Relaxed structures from a DFT study of a free-standing (001) film of 6 cation layers cut from tetragonal (P42/nmc) Hf0.5Zr0.5O2; indexed on a 3.6 × 3.6 × 5.2 Å cell, Hf and Zr in alternate planes, at +1.5% biaxial strain, bare

They can include metastable forms, forms that only their symmetry keeps from distorting, and reference structures, such as a clean host or a free molecule. Many lattices were held, and may come from another functional. Learned potentials proposed many of the starting structures, and made any amorphous part.

A bulk crystal (Hf0.5Zr0.5O2), relaxed in r2SCAN+rVV10 with the lattice of the film's plane held:
{"group": "Pban", "origin": 2, "cell": {"a": 5.139, "b": 5.15, "c": 5.139}, "sites": [["Hf", "2b", 0.25, 0.75, 0], ["O", "8m", 0.0029, 0.5519, 0.2489], ["Zr", "2d", 0.25, 0.25, 0.5]]}

A film (6 Hf, 24 O and 6 Zr atoms), relaxed in r2SCAN+rVV10:
36
Lattice="5.1387 0 0 0 5.1392 0 0 0 29.3" pbc="T T F"
O 4.929 3.664 7.012
O 2.13 1.077 7.295
Zr 3.685 4.954 7.886
Hf 0.95 2.433 8.163
O 2.438 3.674 8.681
O 4.522 1.316 9.062
O 4.863 3.938 9.599
O 1.733 1.611 10.028
Zr 3.364 2.809 10.495
Hf 0.507 0.247 10.864
O 2.116 4.186 11.298
O 4.085 1.325 11.816
O 4.507 3.855 12.191
O 1.307 1.022 12.696
Zr 2.941 4.952 13.128
Hf 0.061 2.382 13.527
O 1.695 3.568 13.93
O 3.652 1.289 14.486
O 4.086 3.898 14.823
O 0.878 1.599 15.339
Zr 2.504 2.807 15.772
Hf 4.763 0.247 16.168
O 1.257 4.185 16.585
O 3.236 1.348 17.114
O 3.652 3.88 17.497
O 0.466 1.043 17.966
Zr 2.051 4.946 18.439
Hf 4.352 2.387 18.797
O 0.821 3.584 19.276
O 2.897 1.233 19.701
O 3.203 3.844 20.248
O 0.152 1.497 20.583
Zr 1.615 2.746 21.181
Hf 4.027 0.227 21.358
O 0.4 4.11 22.007
O 2.782 1.459 22.288

A film (6 Hf, 24 O and 6 Zr atoms), relaxed in r2SCAN+rVV10 with its symmetry held:
36
Lattice="5.1387 0 0 0 5.1392 0 0 0 28.9" pbc="T T F"
O 1.263 1.308 7.022
O 3.876 3.831 7.022
Zr 2.569 0 7.875
Hf 0 2.57 7.998
O 3.823 1.26 8.842
O 1.316 3.879 8.842
O 1.209 1.342 9.613
O 3.929 3.797 9.613
Zr 2.569 2.57 10.546
Hf 0 0 10.565
O 3.836 1.261 11.528
O 1.302 3.879 11.528
O 1.264 1.291 12.173
O 3.875 3.848 12.173
Zr 2.569 0 13.147
Hf 0 2.57 13.163
O 3.86 1.295 14.143
O 1.279 3.844 14.143
O 1.279 1.275 14.757
O 3.86 3.864 14.757
Hf 0 0 15.737
Zr 2.569 2.57 15.753
O 3.875 1.278 16.727
O 1.264 3.861 16.727
O 1.302 1.309 17.372
O 3.836 3.83 17.372
Hf 0 2.57 18.335
Zr 2.569 0 18.354
O 3.929 1.227 19.287
O 1.209 3.912 19.287
O 1.316 1.309 20.058
O 3.823 3.83 20.058
Hf 0 0 20.902
Zr 2.569 2.57 21.025
O 3.876 1.262 21.878
O 1.263 3.877 21.878

A film (6 Hf, 24 O and 6 Zr atoms), relaxed in r2SCAN+rVV10:
36
Lattice="5.1387 0 0 0 5.1392 0 0 0 29.2" pbc="T T F"
O 4.461 3.539 6.993
O 1.696 0.962 7.213
Zr 3.209 4.821 7.862
Hf 0.503 2.287 8.107
O 1.944 3.564 8.685
O 4.098 1.166 9.005
O 4.382 3.782 9.592
O 1.336 1.402 9.921
Zr 2.891 2.659 10.481
Hf 0.071 0.107 10.808
O 1.61 3.969 11.351
O 3.688 1.194 11.746
O 4.041 3.743 12.197
O 0.955 0.988 12.56
Zr 2.474 4.818 13.131
Hf 4.828 2.278 13.467
O 1.179 3.571 14.074
O 3.357 1.128 14.399
O 3.614 3.711 14.823
O 0.706 1.32 15.154
Hf 4.491 0.056 15.939
Zr 2.078 2.615 15.916
O 0.739 3.943 16.705
O 3.597 1.546 17.017
O 3.404 4.131 17.508
O 1.165 1.664 17.76
Hf 4.869 2.978 18.424
Zr 2.473 0.443 18.706
O 0.995 4.262 19.329
O 3.979 1.534 19.602
O 3.749 4.056 20.245
O 1.523 1.365 20.478
Hf 0.126 0.051 21.117
Zr 2.814 2.595 21.342
O 1.336 3.892 22.026
O 4.075 1.318 22.207
